Relaxed structures from a DFT study of an O vacancy near the interface of SiO2 on the polar faces of GaN

They can include metastable forms and reference structures, such as a clean host or a free molecule. Learned potentials proposed many of the starting structures, and made any amorphous part.

A periodic cell (Ga79H6N75O72Si33), relaxed in HSE06:
265
Lattice="11.4786 0 0 -0.4415 11.4701 0 0.483 -0.349 25.1699" pbc="T T T"
N 2.306 8.857 0.44
N 8.46 7.21 0.516
N 4.595 11.122 0.615
N 9.382 4.191 0.708
N 3.225 5.74 0.722
N 0.12 6.488 0.724
N 5.412 8.019 0.696
N 6.248 4.888 0.753
N 10.71 9.57 0.832
N 1.888 0.463 0.853
N 10.313 1.197 0.913
N 7.196 1.933 0.909
N 1.01 3.475 0.856
N 7.72 10.361 0.86
N 4.109 2.728 0.975
Ga 4.073 9.356 1.222
Ga 8.013 5.44 1.27
Ga 1.882 7.071 1.267
Ga 10.254 7.742 1.259
Ga 7.199 8.553 1.33
Ga 1.029 10.092 1.32
Ga 6.757 0.122 1.396
Ga 3.717 0.889 1.356
Ga 8.976 2.44 1.442
Ga 2.763 4.003 1.44
Ga 11.123 4.747 1.367
Ga 4.998 6.21 1.376
Ga 0.563 1.709 1.502
Ga 5.878 3.193 1.532
Ga 9.456 10.897 1.498
N 10.247 7.781 3.247
N 4.088 9.324 3.223
N 3.674 0.897 3.336
N 11.142 4.73 3.323
N 8.055 5.502 3.259
N 4.983 6.263 3.316
N 1.895 7.053 3.25
N 7.186 8.542 3.282
N 1.018 10.075 3.282
N 6.748 0.128 3.353
N 0.579 1.684 3.422
N 8.948 2.445 3.393
N 5.864 3.198 3.444
N 2.763 3.985 3.372
N 9.414 10.852 3.421
Ga 3.212 5.777 3.947
Ga 0.116 6.529 3.902
Ga 8.502 7.266 3.938
Ga 5.41 8.056 3.923
Ga 2.345 8.821 3.929
Ga 10.738 9.546 3.946
Ga 1.907 0.382 3.964
Ga 10.284 1.177 4.024
Ga 7.186 1.908 4.013
Ga 4.079 2.686 4.003
Ga 0.995 3.481 3.997
Ga 9.37 4.247 3.964
Ga 6.311 5.004 3.982
Ga 7.632 10.321 3.971
Ga 4.539 11.085 3.961
N 1.889 0.385 5.917
N 7.168 1.92 5.948
N 0.991 3.466 5.927
N 9.364 4.249 5.915
N 6.299 5.007 5.928
N 3.224 5.767 5.893
N 0.121 6.525 5.875
N 8.499 7.279 5.9
N 5.42 8.053 5.895
N 2.346 8.831 5.89
N 10.741 9.559 5.899
N 7.629 10.326 5.926
N 4.54 11.093 5.924
N 10.28 1.167 5.97
N 4.073 2.697 5.953
Ga 8.933 2.456 6.536
Ga 11.141 4.735 6.527
Ga 1.901 7.04 6.498
Ga 10.264 7.793 6.532
Ga 9.408 10.822 6.541
Ga 6.75 0.132 6.565
Ga 3.646 0.896 6.551
Ga 0.589 1.675 6.56
Ga 5.853 3.222 6.556
Ga 2.745 3.999 6.551
Ga 8.046 5.513 6.592
Ga 4.978 6.275 6.57
Ga 7.183 8.55 6.568
Ga 4.108 9.314 6.568
Ga 1.01 10.083 6.566
N 1.922 7.044 8.424
N 6.758 0.139 8.522
N 3.637 0.903 8.502
N 0.599 1.669 8.516
N 8.913 2.455 8.463
N 5.839 3.233 8.505
N 2.713 4.012 8.492
N 11.132 4.715 8.47
N 4.982 6.274 8.534
N 10.253 7.797 8.486
N 7.191 8.557 8.533
N 4.122 9.316 8.542
N 1.008 10.092 8.541
N 9.425 10.811 8.491
N 8.022 5.51 8.557
Ga 10.26 1.174 9.006
Ga 0.152 6.521 8.99
Ga 7.156 1.948 9.128
Ga 4.044 2.73 9.057
Ga 9.363 4.221 9.124
Ga 2.327 8.794 9.125
Ga 4.54 11.133 9.117
Ga 1.9 0.396 9.211
Ga 0.97 3.461 9.174
Ga 6.255 4.989 9.246
Ga 3.208 5.774 9.172
Ga 8.503 7.284 9.197
Ga 5.455 8.027 9.201
Ga 10.739 9.543 9.193
Ga 7.665 10.341 9.165
N 10.225 1.186 10.884
N 3.98 2.762 10.941
N 0.215 6.523 10.855
N 7.114 1.957 11.076
N 9.344 4.207 11.063
N 3.217 5.769 11.095
N 2.366 8.801 11.069
N 7.731 10.371 11.114
N 4.525 11.154 11.1
N 0.891 3.431 11.194
N 8.499 7.273 11.177
N 5.476 8.059 11.219
N 10.779 9.487 11.227
N 1.919 0.409 11.267
N 6.201 4.967 11.27
Ga 4.117 9.345 11.457
Ga 11.097 4.842 11.586
Ga 10.341 7.597 11.649
Ga 6.789 0.162 11.701
Ga 3.737 1.05 11.716
Ga 0.429 1.578 11.674
Ga 8.912 2.415 11.655
Ga 5.71 3.123 11.723
Ga 9.529 10.908 11.666
Ga 2.708 4.002 11.779
Ga 8.012 5.452 11.775
Ga 1.884 7.006 11.771
Ga 7.259 8.625 11.888
Ga 1.083 10.034 11.884
Ga 4.89 6.288 11.968
O 10.63 6.029 13.038
O 10.931 0.314 13.171
O 4.881 2.068 13.202
H 2.719 3.933 13.309
H 1.672 6.954 13.286
O 6.616 -0.178 13.437
O 8.925 1.984 13.416
O 8.193 5.305 13.566
O 1.465 9.754 13.617
O 7.384 8.943 13.684
O 4.694 6.518 13.783
Si 9.803 0.921 14.237
Si 9.626 5.548 14.233
Si 7.046 10.357 14.408
O 8.474 11.123 14.737
Si 4.956 2.428 14.81
O 6.054 3.644 14.884
O 10.162 4.204 14.921
Si 2.247 9.502 14.985
O 3.447 10.61 15.034
O 2.986 8.069 15.088
Si 3.854 6.708 15.153
O 3.509 2.914 15.333
O 2.8 5.468 15.316
O 9.687 6.768 15.291
O 10.577 1.653 15.454
O 5.39 1.174 15.719
O 0.983 3.465 15.691
O 6.064 10.237 15.71
Si 10.894 3.176 15.923
Si 2.485 4.011 15.934
O 7.387 5.885 16.034
Si 4.684 11.06 15.984
Si 6.784 4.353 16.154
O 1.188 9.649 16.199
Si 8.586 6.943 16.447
O 4.764 6.795 16.536
O 7.91 3.336 16.69
O 8.42 8.551 16.655
O 5.633 4.471 17.29
O 10.344 3.34 17.454
O 2.616 4.118 17.515
Si 0.268 9.555 17.514
Si 9.323 9.631 17.511
O 4.189 10.788 17.497
O 8.402 10.977 17.67
Si 5.27 5.954 17.85
O 9.129 6.441 17.882
Si 8.814 3.207 18.035
O 0.544 8.115 18.262
O 0.76 10.768 18.514
O 6.606 6.438 18.684
O 8.554 1.814 18.785
Si 8.12 0.267 18.927
Si 2.765 4.851 18.925
O 4.066 5.823 18.912
Si 4.955 -0.24 19.018
O 6.529 0.108 19.008
O 8.352 4.352 19.097
Si 8.133 5.962 19.067
O 9.496 9.183 19.078
O 1.468 5.767 19.243
O 4.138 1.127 19.341
Si 0.994 7.278 19.582
O 2.982 3.624 19.931
Si 1.204 -0.152 20.045
O 4.1 9.99 20.006
O 1.711 1.377 20.2
O 2.274 8.031 20.217
Si 3.192 2.068 20.274
O 8.213 11.089 20.321
Si 9.486 10.111 20.414
O 8.601 6.622 20.456
O 11.232 7.144 20.643
O 10.743 11.108 20.601
Si 2.906 9.345 20.913
O 1.745 10.461 20.986
Si 9.77 7.365 21.298
O 9.477 8.946 21.52
O 3.945 2.183 21.696
O 5.364 0.046 22.349
O 3.247 8.909 22.448
Si 4.835 1.476 22.82
O 9.653 6.752 22.821
O 5.727 8.96 23.422
O 4.936 4.494 23.504
O 1.138 7.644 23.52
O 6.038 2.248 23.588
O 9.796 2.236 23.624
O 8.37 4.415 23.647
O 11.064 4.6 23.553
O 2.34 5.042 23.57
O 1.128 1.175 23.744
O 6.976 6.565 23.663
O 7.795 -0.25 23.825
O 4.277 6.919 23.817
Si 2.308 8.694 23.772
Ga 5.61 10.7 23.79
Ga 0.776 5.896 23.933
Si 8.53 7.049 23.945
O 8.314 8.634 23.853
O 1.673 10.197 23.864
O 9.912 10.649 23.851
O 3.709 1.027 23.968
Ga 6.609 4.009 23.971
Ga 10.86 0.891 24.107
Si 9.799 3.772 24.054
Si 3.786 5.388 24.096
Si 5.74 7.56 24.098
Si 2.322 0.272 24.266
Si 8.447 10.166 24.264
H 1.503 3.071 25.005
H 11.135 9.343 24.988
H 7.649 1.55 25.055
H 4.675 2.397 25.131

A periodic cell (Ga79H6N75O73Si33), relaxed in r2SCAN:
266
Lattice="11.4786 0 0 -0.4415 11.4701 0 0.483 -0.349 25.1699" pbc="T T T"
N 2.268 8.839 0.433
N 8.425 7.193 0.509
N 4.559 11.104 0.602
N 9.346 4.173 0.699
N 6.214 4.871 0.744
N 3.188 5.724 0.715
N 0.083 6.471 0.714
N 5.376 8.001 0.685
N 1.853 0.452 0.844
N 0.974 3.459 0.846
N 10.674 9.553 0.824
N 7.686 10.345 0.841
N 10.279 1.178 0.905
N 7.162 1.915 0.896
N 4.075 2.713 0.965
Ga 4.037 9.338 1.217
Ga 3.683 0.873 1.349
Ga 7.979 5.423 1.267
Ga 1.845 7.053 1.264
Ga 10.218 7.725 1.254
Ga 7.164 8.538 1.324
Ga 0.994 10.08 1.316
Ga 6.723 0.103 1.385
Ga 8.941 2.421 1.436
Ga 2.727 3.986 1.436
Ga 11.087 4.73 1.36
Ga 4.963 6.193 1.371
Ga 0.529 1.694 1.499
Ga 5.844 3.176 1.524
Ga 9.419 10.879 1.493
N 1.862 7.034 3.247
N 10.215 7.763 3.243
N 4.055 9.305 3.218
N 6.716 0.108 3.344
N 3.642 0.878 3.33
N 11.11 4.711 3.318
N 8.023 5.483 3.256
N 4.95 6.244 3.312
N 7.154 8.524 3.277
N 0.985 10.058 3.278
N 0.547 1.665 3.419
N 8.916 2.425 3.388
N 5.832 3.178 3.437
N 2.73 3.965 3.368
N 9.382 10.833 3.416
Ga 3.18 5.758 3.947
Ga 0.084 6.51 3.903
Ga 8.47 7.248 3.936
Ga 5.377 8.037 3.921
Ga 2.312 8.803 3.929
Ga 10.707 9.527 3.946
Ga 1.876 0.364 3.965
Ga 10.252 1.157 4.024
Ga 7.155 1.887 4.01
Ga 4.047 2.666 4.001
Ga 0.963 3.462 3.997
Ga 9.339 4.227 3.963
Ga 6.279 4.985 3.98
Ga 7.599 10.302 3.97
Ga 4.508 11.066 3.959
N 1.86 0.363 5.919
N 7.139 1.898 5.946
N 0.962 3.445 5.928
N 9.336 4.228 5.914
N 6.27 4.985 5.928
N 3.194 5.746 5.894
N 0.092 6.505 5.876
N 8.47 7.26 5.9
N 5.391 8.033 5.894
N 2.316 8.811 5.891
N 10.713 9.54 5.9
N 7.601 10.306 5.926
N 4.511 11.072 5.924
N 10.251 1.146 5.971
N 4.042 2.676 5.952
Ga 8.905 2.434 6.539
Ga 11.113 4.714 6.531
Ga 1.872 7.021 6.504
Ga 10.236 7.773 6.536
Ga 9.38 10.801 6.546
Ga 6.721 0.11 6.569
Ga 3.617 0.875 6.557
Ga 0.56 1.655 6.566
Ga 5.823 3.199 6.556
Ga 2.716 3.977 6.556
Ga 8.019 5.492 6.592
Ga 4.949 6.255 6.572
Ga 7.153 8.529 6.57
Ga 4.078 9.293 6.572
Ga 0.981 10.063 6.575
N 1.897 7.024 8.432
N 6.731 0.115 8.527
N 3.61 0.879 8.509
N 0.574 1.646 8.524
N 8.888 2.432 8.466
N 5.811 3.206 8.504
N 2.685 3.989 8.498
N 11.108 4.693 8.476
N 4.956 6.251 8.537
N 10.23 7.776 8.491
N 7.164 8.534 8.537
N 4.094 9.293 8.547
N 9.401 10.788 8.497
N 8 5.487 8.557
N 0.983 10.07 8.553
Ga 10.235 1.151 9.018
Ga 0.127 6.499 9.001
Ga 7.131 1.926 9.133
Ga 4.017 2.706 9.066
Ga 9.34 4.198 9.131
Ga 2.303 8.773 9.144
Ga 4.512 11.109 9.129
Ga 1.874 0.374 9.23
Ga 0.943 3.437 9.187
Ga 6.231 4.962 9.24
Ga 3.181 5.751 9.179
Ga 8.479 7.262 9.2
Ga 5.427 8.005 9.208
Ga 10.715 9.52 9.209
Ga 7.641 10.318 9.17
N 10.2 1.162 10.895
N 3.955 2.738 10.95
N 0.195 6.5 10.866
N 7.093 1.934 11.083
N 9.325 4.184 11.07
N 3.194 5.744 11.104
N 2.342 8.777 11.093
N 7.709 10.344 11.118
N 4.503 11.129 11.113
N 0.869 3.408 11.212
N 8.478 7.248 11.179
N 5.454 8.029 11.23
N 1.897 0.385 11.288
N 6.184 4.934 11.254
N 10.76 9.465 11.251
Ga 4.096 9.319 11.487
Ga 11.075 4.821 11.604
Ga 6.768 0.138 11.704
Ga 3.716 1.026 11.743
Ga 0.401 1.552 11.708
Ga 8.889 2.394 11.669
Ga 5.688 3.098 11.728
Ga 10.319 7.572 11.672
Ga 9.507 10.885 11.682
Ga 2.687 3.978 11.796
Ga 7.985 5.427 11.771
Ga 1.863 6.977 11.789
Ga 7.24 8.596 11.891
Ga 1.065 10.012 11.921
Ga 4.883 6.245 11.96
O 10.602 6.021 13.056
O 10.934 0.308 13.187
O 4.854 2.024 13.209
H 2.704 3.91 13.32
H 1.646 6.921 13.297
O 6.62 -0.18 13.447
O 8.909 1.972 13.434
O 8.152 5.285 13.562
O 7.376 8.917 13.685
O 1.443 9.752 13.666
O 4.776 6.352 13.786
Si 9.575 5.56 14.243
Si 9.798 0.91 14.255
Si 7.049 10.338 14.405
O 8.475 11.1 14.749
Si 4.935 2.407 14.812
O 6.035 3.62 14.87
O 3.146 8.064 14.905
Si 2.365 9.48 14.945
O 10.111 4.23 14.964
O 3.524 10.63 14.958
Si 3.91 6.654 15.117
O 3.486 2.894 15.336
O 2.793 5.47 15.321
O 9.599 6.812 15.271
O 10.557 1.661 15.469
O 5.412 1.184 15.745
O 0.955 3.485 15.678
O 6.079 10.221 15.714
Si 10.868 3.187 15.934
Si 2.467 4.006 15.929
O 7.349 5.822 16.031
Si 4.715 11.064 15.978
Si 6.755 4.295 16.161
O 1.516 9.549 16.306
Si 8.497 6.928 16.436
O 4.765 6.767 16.532
O 7.88 3.274 16.7
O 8.164 8.506 16.654
O 10.478 9.856 16.855
O 5.599 4.423 17.298
O 10.328 3.334 17.473
O 2.597 4.093 17.515
Si 0.471 9.575 17.51
Si 8.998 9.633 17.487
O 4.207 10.786 17.488
O 8.086 10.958 17.678
Si 5.248 5.916 17.85
O 9.097 6.455 17.863
Si 8.796 3.185 18.046
O 0.497 8.149 18.302
O 0.889 10.777 18.534
O 6.58 6.414 18.68
O 8.55 1.802 18.827
Si 2.723 4.849 18.918
O 4.039 5.803 18.912
Si 4.851 -0.196 19.019
Si 7.985 0.299 18.99
O 9.35 9.176 19.009
O 6.394 0.258 19.142
O 8.331 4.347 19.087
Si 8.114 5.956 19.057
O 1.434 5.785 19.202
O 3.962 1.14 19.275
Si 0.966 7.284 19.594
O 2.881 3.641 19.96
O 4.003 10.03 20.004
Si 1.17 -0.156 20.063
O 2.244 8.031 20.241
O 1.617 1.386 20.282
Si 3.099 2.081 20.285
O 8.122 11.06 20.336
Si 9.406 10.085 20.359
O 8.575 6.606 20.453
O 10.67 11.082 20.483
O 11.208 7.118 20.651
Si 2.847 9.361 20.94
O 1.659 10.452 21.058
Si 9.745 7.347 21.297
O 9.454 8.933 21.477
O 3.933 2.172 21.664
O 5.317 0.015 22.33
O 3.222 8.915 22.466
Si 4.804 1.455 22.802
O 9.635 6.734 22.82
O 5.705 8.939 23.403
O 4.889 4.449 23.504
O 11.033 4.57 23.538
O 1.096 7.629 23.5
O 6.02 2.216 23.569
O 9.746 2.209 23.615
O 8.334 4.396 23.629
O 2.296 5.023 23.558
O 1.089 1.171 23.724
O 6.945 6.543 23.651
O 7.757 -0.266 23.798
O 4.247 6.89 23.797
O 8.293 8.617 23.828
Si 2.262 8.684 23.774
O 9.882 10.633 23.821
Ga 5.57 10.679 23.776
O 3.668 1.018 23.946
Ga 0.731 5.881 23.922
Si 8.5 7.031 23.937
O 1.611 10.182 23.868
Si 9.761 3.748 24.043
Ga 6.574 3.984 23.963
Ga 10.824 0.875 24.1
Si 3.746 5.363 24.087
Si 5.706 7.539 24.084
Si 8.415 10.151 24.239
Si 2.28 0.262 24.253
H 7.616 1.535 25.039
H 1.467 3.057 24.992
H 11.102 9.325 24.977
H 4.636 2.388 25.119
